Relaxed point defects in Ag5Au2 (C2/c)

Each is one defect in a periodic cell, named by the atoms that it adds and removes. Nearby atoms may have rearranged, and its site needn't be the most stable one. Unless it was free, the lattice is the bulk crystal's, which may come from another functional.

Cu in place of one Ag atom (Ag39Au16Cu), relaxed in r2SCAN:
56
Lattice="-6.0811 2.5088 -7.5321 0 10.0352 0 12.8721 5.0176 -0.0049" pbc="T T T"
Ag -1.494 4.175 -7.267
Ag -1.493 9.19 -7.267
Ag 4.938 11.712 -7.27
Ag 4.963 6.711 -7.246
Au -5.204 5.809 -6.698
Au 1.258 8.367 -6.723
Au -5.201 10.935 -6.702
Au 1.252 13.38 -6.726
Ag -2.487 6.694 -6.192
Ag 3.989 9.192 -6.185
Ag -2.465 11.71 -6.196
Ag 3.963 14.234 -6.193
Ag 0.261 5.856 -5.651
Cu 6.699 8.388 -5.652
Ag 6.699 13.389 -5.653
Ag 0.268 10.873 -5.648
Ag -3.457 4.172 -5.117
Ag 2.999 6.691 -5.105
Ag -3.431 9.217 -5.108
Ag 3.017 11.71 -5.109
Au -0.725 3.346 -4.576
Au 5.734 5.915 -4.6
Au -0.723 8.363 -4.577
Au 5.732 10.826 -4.603
Ag 8.447 6.708 -4.06
Ag 2.026 4.171 -4.034
Ag 2.032 9.192 -4.036
Ag 8.465 11.712 -4.039
Ag -1.676 5.852 -3.499
Ag 4.784 8.364 -3.531
Ag -1.673 10.88 -3.489
Ag 4.773 13.388 -3.513
Au 1.073 6.684 -2.951
Au 7.497 9.183 -3.012
Au 7.508 14.224 -2.965
Au 1.073 11.705 -2.95
Ag 3.786 5.847 -2.432
Ag 10.218 8.349 -2.429
Ag 3.785 10.862 -2.431
Ag 10.221 13.374 -2.425
Ag 0.088 4.172 -1.873
Ag 6.529 6.685 -1.884
Ag 0.092 9.195 -1.888
Ag 6.526 11.7 -1.898
Ag 9.26 10.856 -1.352
Ag 2.827 3.334 -1.336
Ag 9.274 5.847 -1.346
Ag 2.832 8.355 -1.341
Au 5.539 4.173 -0.816
Au 11.991 6.673 -0.764
Au 5.546 9.194 -0.823
Au 11.976 11.712 -0.81
Ag 1.836 5.86 -0.256
Ag 8.284 8.363 -0.277
Ag 8.287 13.383 -0.274
Ag 1.829 10.871 -0.239

Cu in place of one Au atom (Ag40Au15Cu), relaxed in r2SCAN:
56
Lattice="-6.0811 2.5088 -7.5321 0 10.0352 0 12.8721 5.0176 -0.0049" pbc="T T T"
Ag -1.489 4.177 -7.264
Ag 4.954 6.694 -7.264
Ag -1.481 9.21 -7.27
Ag 4.943 11.704 -7.266
Au -5.182 5.857 -6.718
Au 1.258 8.371 -6.726
Au -5.178 10.878 -6.717
Au 1.256 13.383 -6.723
Ag -2.475 6.699 -6.187
Ag 3.97 9.214 -6.189
Ag -2.471 11.726 -6.192
Ag 3.966 14.224 -6.197
Ag 0.269 5.86 -5.65
Ag 0.271 10.88 -5.655
Ag 6.72 8.372 -5.616
Ag 6.706 13.374 -5.647
Ag -3.459 4.194 -5.067
Ag 3.016 6.701 -5.108
Ag -3.427 9.212 -5.102
Ag 3.024 11.712 -5.108
Au -0.724 3.35 -4.575
Au 5.725 5.853 -4.578
Au -0.717 8.369 -4.578
Au 5.761 10.836 -4.54
Ag 2.032 4.177 -4.037
Ag 8.446 6.731 -4.018
Ag 2.037 9.196 -4.035
Ag 8.458 11.667 -4.016
Ag -1.669 5.859 -3.495
Ag 4.802 8.367 -3.491
Ag -1.676 10.885 -3.498
Ag 4.773 13.377 -3.5
Au 1.08 6.692 -2.956
Au 1.079 11.709 -2.958
Au 7.517 14.219 -2.959
Cu 7.471 9.228 -2.946
Ag 3.793 5.849 -2.428
Ag 10.167 8.373 -2.444
Ag 3.788 10.864 -2.424
Ag 10.221 13.37 -2.43
Ag 0.086 4.177 -1.883
Ag 6.552 6.722 -1.904
Ag 0.095 9.2 -1.884
Ag 6.546 11.684 -1.895
Ag 9.243 10.841 -1.369
Ag 2.836 3.341 -1.341
Ag 9.275 5.848 -1.344
Ag 2.845 8.361 -1.339
Au 5.593 9.206 -0.863
Au 5.548 4.185 -0.814
Au 11.976 6.694 -0.816
Au 11.975 11.704 -0.812
Ag 1.853 5.861 -0.267
Ag 8.279 8.374 -0.306
Ag 1.849 10.878 -0.261
Ag 8.291 13.381 -0.272

One Ag vacancy (Ag39Au16), relaxed in r2SCAN:
55
Lattice="-6.0811 2.5088 -7.5321 0 10.0352 0 12.8721 5.0176 -0.0049" pbc="T T T"
Ag -1.482 4.178 -7.263
Ag 4.944 6.701 -7.265
Ag -1.478 9.202 -7.267
Ag 4.926 11.71 -7.274
Au -5.184 5.855 -6.716
Au 1.264 8.373 -6.729
Au -5.176 10.878 -6.721
Au 1.269 13.357 -6.742
Ag -2.475 6.697 -6.186
Ag 3.933 9.233 -6.215
Ag -2.456 11.712 -6.199
Ag 3.961 14.228 -6.195
Ag 6.698 8.37 -5.654
Ag 0.315 10.869 -5.702
Ag 0.26 5.855 -5.64
Ag 6.706 13.386 -5.648
Ag -3.422 4.182 -5.097
Ag 3.014 6.712 -5.105
Ag -3.426 9.206 -5.103
Ag 3.002 11.723 -5.133
Au -0.707 3.332 -4.585
Au 5.725 5.859 -4.577
Au -0.714 8.375 -4.577
Au 5.701 10.875 -4.591
Ag 2.03 4.18 -4.04
Ag 8.468 6.693 -4.032
Ag 2.035 9.203 -4.04
Ag 8.46 11.703 -4.027
Ag -1.678 5.85 -3.488
Ag 4.782 8.371 -3.491
Ag -1.671 10.88 -3.497
Ag 4.769 13.387 -3.501
Au 1.078 6.69 -2.955
Au 1.075 11.706 -2.963
Au 7.526 9.196 -2.937
Au 7.508 14.231 -2.948
Ag 3.798 5.851 -2.43
Ag 10.193 8.353 -2.402
Ag 3.789 10.865 -2.429
Ag 10.22 13.369 -2.427
Ag 0.088 4.176 -1.883
Ag 0.097 9.195 -1.881
Ag 6.53 11.705 -1.889
Ag 6.571 6.724 -1.845
Ag 2.835 3.339 -1.342
Ag 9.257 5.873 -1.327
Ag 2.848 8.358 -1.342
Ag 9.247 10.823 -1.321
Au 5.545 4.189 -0.809
Au 11.964 6.702 -0.815
Au 5.599 9.198 -0.805
Au 11.969 11.708 -0.81
Ag 1.852 5.859 -0.27
Ag 1.848 10.876 -0.272
Ag 8.286 13.381 -0.27

One Au vacancy (Ag40Au15), relaxed in r2SCAN:
55
Lattice="-6.0811 2.5088 -7.5321 0 10.0352 0 12.8721 5.0176 -0.0049" pbc="T T T"
Ag -1.482 4.168 -7.279
Ag 4.942 6.692 -7.268
Ag -1.492 9.2 -7.265
Ag 4.929 11.705 -7.288
Au 1.25 13.369 -6.752
Au -5.191 5.85 -6.698
Au 1.254 8.365 -6.729
Au -5.186 10.881 -6.716
Ag -2.479 6.686 -6.186
Ag 3.969 9.212 -6.189
Ag -2.491 11.723 -6.176
Ag 3.964 14.228 -6.191
Ag 0.267 5.854 -5.651
Ag 0.263 10.873 -5.654
Ag 6.697 13.385 -5.65
Ag 6.715 8.378 -5.62
Ag -3.444 4.185 -5.082
Ag 3.015 6.704 -5.11
Ag -3.428 9.202 -5.104
Ag 3.003 11.719 -5.111
Au -0.72 3.349 -4.581
Au 5.729 5.879 -4.566
Au -0.719 8.365 -4.579
Au 5.729 10.867 -4.573
Ag 2.026 4.177 -4.044
Ag 8.446 6.711 -4.018
Ag 2.032 9.198 -4.036
Ag 8.447 11.665 -4.024
Ag -1.686 5.85 -3.489
Ag 4.819 8.39 -3.481
Ag -1.681 10.879 -3.499
Ag 4.769 13.384 -3.497
Au 1.074 6.692 -2.96
Au 1.075 11.709 -2.955
Au 7.505 14.208 -2.954
Ag 3.79 5.854 -2.431
Ag 10.186 8.364 -2.449
Ag 3.793 10.861 -2.431
Ag 10.213 13.363 -2.433
Ag 0.094 4.179 -1.879
Ag 6.536 6.713 -1.891
Ag 0.087 9.2 -1.886
Ag 6.547 11.64 -1.919
Ag 9.263 5.859 -1.351
Ag 9.246 10.849 -1.364
Ag 2.827 3.342 -1.339
Ag 2.837 8.361 -1.342
Au 5.536 4.171 -0.811
Au 11.976 6.692 -0.815
Au 5.563 9.188 -0.832
Au 11.978 11.707 -0.809
Ag 1.847 5.859 -0.266
Ag 8.268 8.372 -0.31
Ag 1.848 10.877 -0.265
Ag 8.281 13.376 -0.279
